Relaxed structures from a DFT study of a Si dangling bond (backed by three Si) near the interface of SiO2 on Si(001) (model 3)

They can include metastable forms and reference structures, such as a clean host or a free molecule. Learned potentials proposed many of the starting structures, and made any amorphous part.

A reaction's end (H7O69Si133, charge +1), relaxed in r2SCAN:
209
Lattice="10.8886 0 0 0 10.8886 0 0.5359 0.1607 30.0152" pbc="T T T"
O 2.95 8.063 0.067
O 8.32 2.707 0.239
Si 1.695 7.075 0.603
Si 3.966 9.284 0.636
Si 1.286 1.267 0.721
Si 4.397 4.064 0.705
Si 9.155 9.093 0.746
Si 7.262 1.557 0.78
Si 9.449 3.761 0.836
Si 7.473 7.368 0.787
Si 2.824 5.394 1.88
Si 8.346 5.505 1.975
Si 0.13 8.21 1.953
Si 5.603 8.201 1.971
Si 2.831 10.89 1.961
Si 5.698 2.739 2.091
Si 8.315 10.835 2.1
Si 0.055 2.604 2.182
Si 4.236 1.349 3.336
Si 1.496 4.064 3.342
Si 4.236 6.755 3.281
Si 7.003 4.157 3.414
Si 9.749 6.782 3.369
Si 1.471 9.554 3.362
Si 6.866 9.561 3.427
Si 9.642 1.257 3.527
Si 2.872 2.715 4.701
Si 0.178 5.424 4.747
Si 5.575 5.459 4.736
Si 2.866 8.142 4.653
Si 8.309 8.156 4.693
Si 8.308 2.728 4.772
Si 0.158 10.839 4.825
Si 5.546 10.913 4.782
Si 1.517 1.364 6.104
Si 6.928 1.384 6.121
Si 4.225 4.08 6.082
Si 9.695 4.068 6.109
Si 1.534 6.803 6.079
Si 6.952 6.816 6.087
Si 4.189 9.505 6.079
Si 9.648 9.485 6.12
Si 8.313 5.434 7.438
Si 0.146 8.136 7.448
Si 5.578 8.175 7.445
Si 0.154 2.709 7.474
Si 5.577 2.74 7.466
Si 2.878 5.444 7.455
Si 2.853 10.875 7.452
Si 8.3 10.889 7.459
Si 4.212 1.366 8.794
Si 9.665 1.353 8.836
Si 1.52 4.073 8.816
Si 6.957 4.088 8.82
Si 4.236 6.809 8.828
Si 9.681 6.777 8.803
Si 1.486 9.516 8.811
Si 6.924 9.542 8.816
Si 8.3 8.146 10.126
Si 2.884 2.72 10.178
Si 8.302 2.725 10.198
Si 5.609 5.448 10.182
Si 11.039 5.417 10.164
Si 2.855 8.176 10.179
Si 5.559 10.924 10.162
Si 11.029 10.87 10.185
Si 1.527 1.348 11.525
Si 4.257 4.083 11.543
Si 1.513 6.767 11.522
Si 6.974 6.809 11.539
Si 9.634 9.491 11.497
Si 4.202 9.581 11.529
Si 6.888 1.393 11.551
Si 9.688 4.082 11.553
Si 10.971 8.084 12.832
Si 5.591 8.217 12.82
Si 8.224 10.838 12.813
Si 11.07 2.703 12.869
Si 2.92 5.447 12.896
Si 8.334 5.449 12.925
Si 5.575 2.77 12.991
Si 2.862 10.92 12.954
Si 9.605 1.309 14.073
Si 1.441 9.431 14.132
Si 1.576 4.052 14.232
Si 4.291 6.889 14.21
Si 6.979 4.156 14.348
Si 9.675 6.791 14.332
Si 6.897 9.522 14.26
Si 4.213 1.408 14.385
Si 10.895 10.748 15.388
Si 8.388 2.675 15.537
Si 2.827 8.175 15.526
Si 11.116 5.394 15.589
Si 8.276 8.194 15.646
Si 5.775 5.756 15.655
Si 5.595 10.904 15.68
Si 3.06 2.973 15.764
O 1.077 0.886 16.091
Si 10.12 3.655 16.779
Si 7.278 1.149 16.932
Si 4.229 4.628 16.873
Si 1.804 6.56 16.893
Si 4.011 9.638 16.891
Si 9.415 9.759 16.911
Si 0.828 2.015 17.226
O 2.347 2.604 17.255
Si 6.92 7.132 17.255
O 3.026 5.607 17.434
O 8.358 10.906 17.446
H 3.104 10.569 17.619
O 6.759 1.989 18.236
O 5.022 4.006 18.155
H 9.727 4.028 18.151
O 1.084 7.203 18.205
O 10.001 8.996 18.244
Si 5.387 8.54 18.38
O 11.179 1.226 18.535
Si 6.321 3.402 18.887
O 7.566 4.45 18.912
Si 10.626 7.671 18.95
O 9.566 6.435 18.96
Si 7.989 6.019 19.122
O 6.01 9.81 19.25
O 4.761 7.523 19.526
Si 10.908 1.244 20.12
O 5.856 3.121 20.398
O 11.059 8.113 20.449
O 9.322 1.183 20.504
O 4.666 0.782 20.748
O 0.66 2.608 20.675
O 7.712 6.317 20.717
Si 5.66 10.398 20.722
O 0.698 10.78 20.721
O 3.258 2.962 21.004
Si 4.558 7.672 21.127
Si 4.717 2.331 21.216
O 1.6 4.957 21.437
Si 10.941 9.44 21.361
O 7.035 10.896 21.395
O 3.032 7.271 21.494
O 4.926 9.199 21.548
Si 8.601 0.241 21.618
Si 1.784 3.333 21.564
O 9.358 9.7 21.622
O 5.502 6.674 21.975
Si 6.997 6.103 22.154
Si 2.329 6.085 22.331
O 6.97 4.549 22.642
O 5.194 2.505 22.763
O 0.807 9.191 22.765
O 8.78 0.929 23.07
O 1.537 2.795 23.068
O 3.483 5.296 23.16
O 1.339 6.709 23.445
O 7.69 6.958 23.354
Si 6.199 3.473 23.581
H 1.995 3.206 23.807
Si 0.652 8.088 23.92
O 9.999 7.797 24.209
O 7.208 2.539 24.429
Si 8.094 1.19 24.493
O 5.338 4.308 24.682
Si 3.928 5.068 24.673
Si 8.587 7.222 24.664
O 7.181 10.778 24.908
O 2.738 4.18 25.324
O 1.327 8.635 25.272
O 8.789 5.821 25.476
O 4.124 6.483 25.462
O 9.282 1.429 25.565
O 7.946 8.333 25.677
O 5.453 8.793 25.784
H 2.781 10.645 25.823
Si 6.913 9.552 25.927
O 0.698 2.717 26.19
Si 4.443 7.721 26.402
Si 2.063 9.507 26.402
Si 1.994 3.573 26.624
Si 10.097 2.256 26.677
O 9.274 3.631 27.011
Si 8.957 5.221 26.962
O 3.178 8.456 27.041
O 3.072 2.621 27.366
O 5.242 4.154 27.442
O 6.941 10.189 27.42
O 1.032 10.024 27.524
O 1.607 4.823 27.561
O 7.513 5.499 27.69
O 10.138 6.035 27.736
O 5.336 1.428 27.754
O 5.157 6.892 27.81
O 10.296 1.235 27.926
Si 4.522 2.791 28.043
Si 6.015 5.358 28.175
Si 6.154 0.223 28.498
Si 0.56 5.53 28.568
H 4.777 7.276 28.638
Si 10.974 10.799 28.589
O 9.886 9.748 29.178
O 1.385 6.72 29.29
O 5.126 10.131 29.284
H 7.694 7.3 29.368
O 7.201 0.939 29.482
O 4.413 3.105 29.623
O 10.923 4.423 29.606
H 2.348 2.359 29.737
O 5.8 5.312 29.76
O 0.94 0.33 29.887

A reaction's end (H7O69Si133, charge +1), relaxed in r2SCAN:
209
Lattice="10.8886 0 0 0 10.8886 0 0.5359 0.1607 30.0152" pbc="T T T"
O 2.831 8.192 0.133
O 8.333 2.712 0.217
Si 4.409 4.126 0.611
Si 1.676 7.1 0.588
Si 3.927 9.332 0.599
Si 1.292 1.27 0.687
Si 7.256 1.574 0.746
Si 9.473 3.751 0.795
Si 9.228 9.175 0.767
Si 7.548 7.458 1.056
Si 2.828 5.414 1.835
Si 2.839 0.039 1.958
Si 5.68 2.776 2.028
Si 8.364 5.46 1.996
Si 0.135 8.212 1.974
Si 5.536 8.232 1.972
Si 8.311 10.881 2.099
Si 0.072 2.615 2.159
Si 4.237 1.394 3.313
Si 1.501 4.093 3.311
Si 4.214 6.748 3.276
Si 6.974 4.145 3.408
Si 9.731 6.815 3.38
Si 1.48 9.579 3.354
Si 6.868 9.58 3.413
Si 9.654 1.284 3.52
Si 2.862 8.158 4.646
Si 2.866 2.744 4.686
Si 0.171 5.43 4.736
Si 5.567 5.47 4.73
Si 8.292 8.177 4.705
Si 5.533 0.049 4.762
Si 8.306 2.739 4.766
Si 0.16 10.856 4.818
Si 1.517 1.385 6.093
Si 6.924 1.393 6.112
Si 4.215 4.095 6.079
Si 9.687 4.082 6.105
Si 1.524 6.819 6.068
Si 6.938 6.827 6.087
Si 4.186 9.522 6.068
Si 9.647 9.507 6.118
Si 8.307 5.449 7.435
Si 2.868 5.46 7.449
Si 0.139 8.15 7.443
Si 5.569 8.191 7.442
Si 2.849 10.892 7.444
Si 0.15 2.722 7.468
Si 5.57 2.75 7.458
Si 8.294 10.903 7.457
Si 4.208 1.377 8.79
Si 9.66 1.367 8.832
Si 1.513 4.086 8.812
Si 6.95 4.099 8.815
Si 4.226 6.825 8.824
Si 9.675 6.79 8.801
Si 1.481 9.531 8.804
Si 6.919 9.554 8.814
Si 8.293 8.157 10.125
Si 2.878 2.732 10.174
Si 8.296 2.737 10.195
Si 11.032 5.428 10.162
Si 5.6 5.459 10.177
Si 2.848 8.19 10.178
Si 5.553 10.936 10.16
Si 11.023 10.882 10.181
Si 1.521 1.359 11.523
Si 6.883 1.404 11.549
Si 4.25 4.093 11.542
Si 1.507 6.777 11.521
Si 6.967 6.819 11.537
Si 9.629 9.5 11.497
Si 4.196 9.592 11.528
Si 9.682 4.092 11.552
Si 10.964 8.091 12.833
Si 5.585 8.226 12.821
Si 8.218 10.848 12.812
Si 11.063 2.713 12.869
Si 2.912 5.456 12.896
Si 8.327 5.458 12.926
Si 5.57 2.78 12.991
Si 2.855 10.93 12.954
Si 9.599 1.316 14.074
Si 1.435 9.438 14.131
Si 1.568 4.061 14.235
Si 4.285 6.896 14.21
Si 9.669 6.796 14.337
Si 6.893 9.53 14.261
Si 4.208 1.416 14.386
Si 6.974 4.164 14.351
Si 10.889 10.755 15.39
Si 8.383 2.681 15.541
Si 2.819 8.18 15.526
Si 11.107 5.395 15.6
Si 8.272 8.202 15.647
Si 5.769 5.765 15.656
Si 5.587 10.909 15.681
Si 3.053 2.979 15.765
O 1.075 0.897 16.081
Si 10.117 3.649 16.793
Si 7.27 1.156 16.936
Si 4.222 4.636 16.875
Si 1.795 6.57 16.9
Si 4.005 9.64 16.892
Si 9.413 9.765 16.918
Si 0.83 2.006 17.238
O 2.345 2.607 17.255
Si 6.919 7.139 17.255
O 3.018 5.616 17.433
O 8.353 10.914 17.444
H 3.095 10.573 17.614
O 6.751 1.998 18.235
O 5.017 4.013 18.15
H 9.716 4.025 18.16
O 1.079 7.218 18.21
O 9.995 9.002 18.249
Si 5.385 8.545 18.382
O 11.198 1.192 18.538
Si 6.313 3.41 18.892
O 7.559 4.458 18.907
O 9.563 6.439 18.95
Si 10.62 7.678 18.961
Si 7.986 6.025 19.126
O 5.999 9.824 19.239
O 4.777 7.519 19.522
Si 10.916 1.22 20.126
O 5.846 3.132 20.398
O 9.325 1.161 20.489
O 11.04 8.112 20.463
O 4.667 0.792 20.749
O 0.662 2.594 20.661
O 7.714 6.326 20.716
Si 5.654 10.403 20.719
O 0.698 10.763 20.75
O 3.252 2.956 21.013
Si 4.561 7.67 21.127
Si 4.716 2.339 21.23
O 1.585 4.96 21.383
Si 10.932 9.428 21.399
O 7.035 10.89 21.381
O 3.033 7.265 21.468
O 4.917 9.203 21.534
Si 8.596 0.244 21.62
Si 1.774 3.34 21.552
O 9.351 9.702 21.655
O 5.511 6.684 21.978
Si 7.005 6.108 22.16
Si 2.329 6.068 22.295
O 6.98 4.551 22.631
O 5.208 2.51 22.77
O 0.783 9.16 22.804
O 8.759 0.968 23.052
O 1.504 2.83 23.061
O 3.48 5.244 23.087
O 1.355 6.681 23.425
O 7.711 6.954 23.355
Si 6.202 3.493 23.59
H 1.975 3.239 23.793
Si 0.67 8.04 23.956
O 10.029 7.705 24.271
O 7.21 2.565 24.45
Si 8.095 1.212 24.492
Si 3.921 5.119 24.622
O 5.335 4.354 24.66
Si 8.579 7.2 24.691
O 7.193 10.802 24.916
O 2.74 4.215 25.289
O 4.048 6.569 25.318
O 1.356 8.582 25.302
O 9.314 1.436 25.536
O 8.697 5.796 25.522
O 7.958 8.349 25.667
O 5.441 8.83 25.71
H 2.818 10.586 25.844
Si 6.891 9.548 25.899
O 0.754 2.7 26.175
Si 4.546 7.658 26.402
Si 2.147 9.421 26.427
Si 10.153 2.235 26.648
Si 2.044 3.576 26.592
O 9.346 3.607 27.011
Si 8.977 5.187 26.988
O 3.261 8.396 27.06
O 3.141 2.63 27.309
O 5.351 4.132 27.405
O 6.947 10.156 27.417
O 5.419 6.832 27.514
O 1.658 4.796 27.575
O 1.105 9.948 27.561
O 5.385 1.435 27.731
O 10.192 6.037 27.686
O 10.354 1.185 27.882
O 7.638 5.419 27.886
Si 4.588 2.816 27.991
Si 6.031 5.442 28.081
Si 6.172 0.222 28.468
Si 0.599 5.536 28.533
Si 11.023 10.757 28.561
H 7.931 7.089 29.17
H 7.612 7.802 29.233
O 9.909 9.722 29.176
O 1.378 6.739 29.282
O 5.123 10.176 29.285
O 7.234 0.912 29.468
O 4.418 3.13 29.576
O 10.933 4.45 29.59
H 2.35 2.337 29.677
O 5.774 5.381 29.693
O 0.925 0.311 29.903

A reaction's end (H7O69Si133, charge +1), relaxed in HSE06:
209
Lattice="10.8886 0 0 0 10.8886 0 0.5359 0.1607 30.0152" pbc="T T T"
O 2.843 8.176 0.176
O 8.322 2.715 0.266
Si 1.683 7.103 0.649
Si 1.315 1.263 0.724
Si 4.396 4.117 0.66
Si 3.953 9.303 0.659
Si 7.262 1.559 0.79
Si 9.192 9.121 0.788
Si 9.451 3.761 0.864
Si 7.512 7.396 0.885
Si 2.833 5.414 1.889
Si 2.842 0.014 1.996
Si 8.357 5.495 2.027
Si 0.121 8.205 2.01
Si 5.587 8.206 1.986
Si 5.681 2.764 2.062
Si 8.314 10.852 2.123
Si 0.076 2.603 2.181
Si 4.235 1.381 3.345
Si 1.502 4.078 3.346
Si 4.238 6.755 3.301
Si 6.982 4.151 3.425
Si 9.74 6.792 3.415
Si 1.476 9.563 3.386
Si 6.862 9.566 3.436
Si 9.652 1.269 3.537
Si 2.869 2.732 4.713
Si 2.868 8.148 4.667
Si 8.294 8.165 4.715
Si 5.543 0.041 4.782
Si 8.305 2.732 4.775
Si 0.182 5.425 4.764
Si 5.571 5.461 4.753
Si 0.157 10.847 4.839
Si 1.515 1.374 6.112
Si 6.928 1.388 6.126
Si 4.218 4.088 6.098
Si 9.689 4.072 6.116
Si 1.535 6.808 6.09
Si 6.943 6.82 6.102
Si 4.189 9.517 6.082
Si 9.643 9.494 6.13
Si 8.308 5.438 7.443
Si 0.147 2.712 7.479
Si 5.574 2.742 7.469
Si 2.873 5.451 7.467
Si 0.141 8.14 7.45
Si 5.57 8.183 7.451
Si 2.849 10.88 7.455
Si 8.295 10.894 7.466
Si 4.208 1.369 8.794
Si 9.659 1.357 8.84
Si 1.512 4.078 8.819
Si 6.951 4.091 8.821
Si 4.228 6.818 8.834
Si 9.675 6.781 8.804
Si 1.48 9.52 8.81
Si 6.918 9.547 8.82
Si 8.292 8.148 10.124
Si 2.876 2.722 10.174
Si 8.293 2.727 10.197
Si 11.03 5.421 10.163
Si 5.601 5.451 10.179
Si 2.844 8.18 10.18
Si 5.551 10.927 10.162
Si 11.021 10.871 10.182
Si 1.519 1.35 11.518
Si 6.879 1.395 11.55
Si 4.248 4.085 11.537
Si 9.677 4.085 11.546
Si 1.503 6.769 11.521
Si 6.964 6.812 11.534
Si 9.627 9.491 11.493
Si 4.19 9.585 11.524
Si 10.96 8.084 12.829
Si 5.577 8.217 12.81
Si 8.215 10.835 12.805
Si 11.058 2.704 12.855
Si 2.909 5.446 12.888
Si 8.321 5.45 12.916
Si 2.85 10.921 12.946
Si 5.563 2.771 12.983
Si 9.598 1.31 14.06
Si 1.43 9.434 14.125
Si 1.559 4.051 14.218
Si 4.277 6.889 14.199
Si 6.883 9.519 14.247
Si 6.966 4.158 14.336
Si 9.659 6.788 14.323
Si 4.199 1.408 14.375
Si 10.876 10.746 15.377
Si 8.375 2.672 15.515
Si 2.812 8.171 15.515
Si 11.1 5.387 15.573
Si 5.757 5.755 15.642
Si 8.25 8.184 15.631
Si 3.034 2.968 15.749
Si 5.581 10.9 15.663
O 1.051 0.867 16.107
Si 10.105 3.644 16.761
Si 7.262 1.15 16.91
Si 4.205 4.626 16.851
Si 1.782 6.558 16.881
Si 4.004 9.631 16.876
Si 9.389 9.75 16.887
Si 0.812 2.004 17.233
O 2.326 2.599 17.236
Si 6.903 7.124 17.246
O 3.005 5.606 17.411
O 8.34 10.905 17.415
H 3.098 10.562 17.602
O 5.006 4.005 18.123
H 9.693 4.036 18.121
O 6.742 1.996 18.206
O 1.054 7.196 18.189
O 9.979 8.983 18.212
Si 5.376 8.538 18.37
O 11.187 1.228 18.557
Si 6.294 3.4 18.868
O 7.539 4.447 18.906
O 9.54 6.434 18.95
Si 10.6 7.669 18.934
Si 7.969 6.01 19.118
O 5.983 9.813 19.235
O 4.771 7.518 19.519
Si 10.893 1.227 20.136
O 5.812 3.118 20.371
O 11.018 8.119 20.433
O 9.303 1.167 20.496
O 4.641 0.782 20.735
O 0.632 2.587 20.705
O 7.701 6.301 20.714
Si 5.632 10.399 20.706
O 0.663 10.762 20.753
O 3.226 2.939 21.031
Si 4.555 7.673 21.116
Si 4.694 2.325 21.213
O 1.573 4.952 21.398
Si 10.891 9.422 21.375
O 7.007 10.894 21.373
O 3.032 7.253 21.457
O 4.895 9.206 21.528
Si 8.567 0.239 21.609
Si 1.755 3.333 21.574
O 9.311 9.693 21.625
O 5.513 6.707 21.983
Si 6.993 6.103 22.154
Si 2.325 6.067 22.287
O 6.939 4.556 22.646
O 5.201 2.491 22.749
O 0.71 9.144 22.795
O 8.736 0.94 23.052
O 1.493 2.84 23.089
O 3.473 5.244 23.084
O 1.362 6.69 23.419
O 7.721 6.933 23.354
Si 6.172 3.475 23.583
H 1.944 3.276 23.814
Si 0.658 8.034 23.952
O 10.042 7.635 24.326
O 7.198 2.561 24.435
Si 8.091 1.216 24.489
Si 3.902 5.117 24.615
O 5.285 4.301 24.667
Si 8.562 7.205 24.692
O 7.199 10.817 24.953
O 2.691 4.276 25.307
O 4.08 6.567 25.297
O 1.354 8.607 25.276
O 9.325 1.472 25.509
O 8.62 5.803 25.568
O 7.952 8.361 25.655
O 5.449 8.833 25.728
Si 6.894 9.562 25.926
H 2.829 10.585 25.856
O 0.752 2.728 26.228
Si 4.54 7.662 26.382
Si 2.138 9.422 26.423
Si 2.058 3.593 26.619
Si 10.156 2.215 26.657
O 9.312 3.594 27.017
Si 9.07 5.173 26.958
O 3.247 8.375 27.035
O 3.209 2.669 27.267
O 5.496 4.085 27.423
O 6.943 10.149 27.442
O 5.415 6.805 27.49
O 1.095 9.941 27.55
O 1.687 4.772 27.652
O 10.247 6.017 27.667
O 5.389 1.407 27.772
O 10.338 1.155 27.866
Si 4.632 2.801 28.004
O 7.702 5.509 28.01
Si 5.956 5.446 28.13
Si 6.182 0.197 28.522
Si 0.626 5.521 28.598
Si 11.033 10.747 28.578
H 7.973 6.178 28.708
O 9.942 9.721 29.211
O 1.39 6.724 29.334
O 5.137 10.162 29.337
H 7.775 7.369 29.427
O 7.241 0.915 29.495
O 4.418 3.177 29.56
O 10.87 4.466 29.614
O 5.755 5.388 29.718
H 2.419 2.351 29.756
O 0.972 0.348 29.867

A reaction's end (H7O69Si133, charge +1), relaxed in HSE06:
209
Lattice="10.8886 0 0 0 10.8886 0 0.5359 0.1607 30.0152" pbc="T T T"
O 2.834 8.183 0.163
O 8.325 2.713 0.251
Si 4.411 4.131 0.625
Si 1.681 7.091 0.612
Si 3.926 9.325 0.626
Si 1.291 1.257 0.707
Si 7.251 1.571 0.767
Si 9.468 3.746 0.823
Si 9.238 9.181 0.791
Si 7.556 7.462 1.102
Si 2.837 5.415 1.859
Si 2.83 0.025 1.982
Si 5.673 2.773 2.043
Si 8.369 5.454 2.031
Si 0.137 8.203 1.994
Si 5.533 8.231 2
Si 8.309 10.88 2.118
Si 0.073 2.607 2.175
Si 4.232 1.388 3.327
Si 1.503 4.087 3.325
Si 4.215 6.746 3.3
Si 6.968 4.14 3.426
Si 9.737 6.808 3.401
Si 1.477 9.569 3.377
Si 6.867 9.579 3.43
Si 9.653 1.281 3.536
Si 2.865 2.738 4.698
Si 0.178 5.424 4.75
Si 5.566 5.466 4.747
Si 2.861 8.153 4.664
Si 8.291 8.172 4.712
Si 5.532 0.048 4.774
Si 8.303 2.736 4.776
Si 0.157 10.851 4.831
Si 1.515 1.381 6.101
Si 6.923 1.39 6.12
Si 4.212 4.09 6.089
Si 9.687 4.079 6.11
Si 1.525 6.813 6.081
Si 6.937 6.824 6.095
Si 4.185 9.52 6.077
Si 9.643 9.503 6.125
Si 8.307 5.445 7.437
Si 0.136 8.145 7.445
Si 5.568 8.189 7.446
Si 2.847 10.888 7.447
Si 0.147 2.719 7.471
Si 5.569 2.747 7.461
Si 2.867 5.455 7.457
Si 8.291 10.899 7.46
Si 4.206 1.375 8.789
Si 9.657 1.364 8.831
Si 1.509 4.083 8.812
Si 6.949 4.096 8.813
Si 4.224 6.822 8.825
Si 9.672 6.787 8.8
Si 1.478 9.527 8.801
Si 6.916 9.552 8.815
Si 8.291 8.154 10.119
Si 2.875 2.729 10.168
Si 8.292 2.733 10.19
Si 11.029 5.427 10.158
Si 5.599 5.457 10.171
Si 2.842 8.187 10.173
Si 5.55 10.933 10.156
Si 11.02 10.878 10.174
Si 1.518 1.355 11.511
Si 6.878 1.401 11.543
Si 4.247 4.091 11.53
Si 9.676 4.092 11.54
Si 1.502 6.776 11.515
Si 6.962 6.817 11.526
Si 9.626 9.498 11.486
Si 4.189 9.591 11.517
Si 11.058 2.711 12.847
Si 10.959 8.093 12.823
Si 5.577 8.224 12.803
Si 8.214 10.842 12.799
Si 2.91 5.454 12.882
Si 8.32 5.457 12.909
Si 2.85 10.927 12.939
Si 5.562 2.778 12.978
Si 9.598 1.316 14.051
Si 1.431 9.441 14.119
Si 1.561 4.057 14.21
Si 4.28 6.895 14.193
Si 6.883 9.526 14.241
Si 6.966 4.166 14.331
Si 9.658 6.797 14.316
Si 4.199 1.413 14.369
Si 10.877 10.755 15.371
Si 8.377 2.68 15.506
Si 2.816 8.179 15.507
Si 11.102 5.395 15.563
Si 5.761 5.765 15.639
Si 8.249 8.19 15.628
Si 3.036 2.975 15.743
Si 5.581 10.905 15.658
O 1.05 0.88 16.097
Si 10.106 3.655 16.751
Si 4.209 4.632 16.847
Si 7.264 1.159 16.902
Si 1.785 6.565 16.87
Si 4.006 9.635 16.874
Si 9.391 9.758 16.881
Si 0.811 2.015 17.226
O 2.326 2.608 17.227
Si 6.905 7.132 17.248
O 3.007 5.612 17.399
O 8.341 10.912 17.404
H 3.094 10.57 17.587
O 5.013 4.013 18.117
H 9.691 4.05 18.108
O 6.748 2.009 18.193
O 1.057 7.207 18.174
O 9.983 8.992 18.201
Si 5.375 8.544 18.376
O 11.177 1.244 18.546
Si 6.302 3.41 18.864
O 7.546 4.458 18.895
O 9.548 6.445 18.941
Si 10.608 7.68 18.929
Si 7.978 6.02 19.121
O 5.982 9.823 19.23
O 4.772 7.525 19.522
Si 10.903 1.245 20.133
O 5.825 3.123 20.364
O 11.038 8.135 20.419
O 9.317 1.183 20.506
O 4.657 0.789 20.741
O 0.651 2.606 20.687
O 7.714 6.311 20.712
Si 5.645 10.404 20.709
O 0.685 10.779 20.731
O 3.242 2.953 21.013
Si 4.565 7.675 21.125
Si 4.706 2.336 21.212
O 1.587 4.962 21.41
Si 10.921 9.438 21.365
O 7.028 10.89 21.362
O 3.044 7.259 21.47
O 4.912 9.208 21.529
Si 8.586 0.243 21.614
Si 1.773 3.342 21.569
O 9.341 9.704 21.617
O 5.528 6.705 21.978
Si 7.012 6.109 22.16
Si 2.332 6.078 22.308
O 6.963 4.556 22.633
O 5.208 2.51 22.745
O 0.762 9.166 22.773
O 8.744 0.93 23.062
O 1.518 2.825 23.074
O 3.476 5.258 23.109
O 1.355 6.707 23.423
O 7.737 6.941 23.354
Si 6.19 3.487 23.579
H 1.973 3.244 23.808
Si 0.667 8.068 23.942
O 10.035 7.728 24.287
O 7.202 2.557 24.427
Si 8.086 1.208 24.495
Si 3.917 5.112 24.637
O 5.317 4.325 24.659
Si 8.588 7.21 24.695
O 7.181 10.812 24.946
O 2.729 4.222 25.306
O 4.065 6.554 25.336
O 1.366 8.636 25.268
O 9.306 1.455 25.529
O 8.717 5.817 25.539
O 7.947 8.358 25.658
O 5.436 8.825 25.738
Si 6.883 9.551 25.917
H 2.833 10.607 25.887
O 0.752 2.695 26.191
Si 4.54 7.651 26.418
Si 2.144 9.432 26.43
Si 10.146 2.236 26.649
Si 2.038 3.575 26.607
O 9.349 3.613 27.014
Si 8.981 5.193 27
O 3.242 8.385 27.051
O 3.141 2.638 27.323
O 5.36 4.124 27.422
O 6.932 10.155 27.436
O 5.402 6.824 27.537
O 1.641 4.784 27.595
O 1.09 9.939 27.561
O 10.19 6.032 27.717
O 5.371 1.433 27.77
O 10.339 1.171 27.871
O 7.634 5.426 27.884
Si 4.583 2.819 28.011
Si 6.03 5.439 28.093
Si 6.166 0.22 28.495
Si 0.595 5.526 28.56
Si 11.017 10.755 28.562
O 9.915 9.72 29.2
O 1.385 6.717 29.312
H 7.926 7.006 29.299
H 7.668 7.749 29.3
O 5.13 10.174 29.322
O 7.23 0.912 29.489
O 4.403 3.15 29.589
O 10.924 4.451 29.621
H 2.382 2.326 29.718
O 5.785 5.373 29.705
O 0.924 0.324 29.895
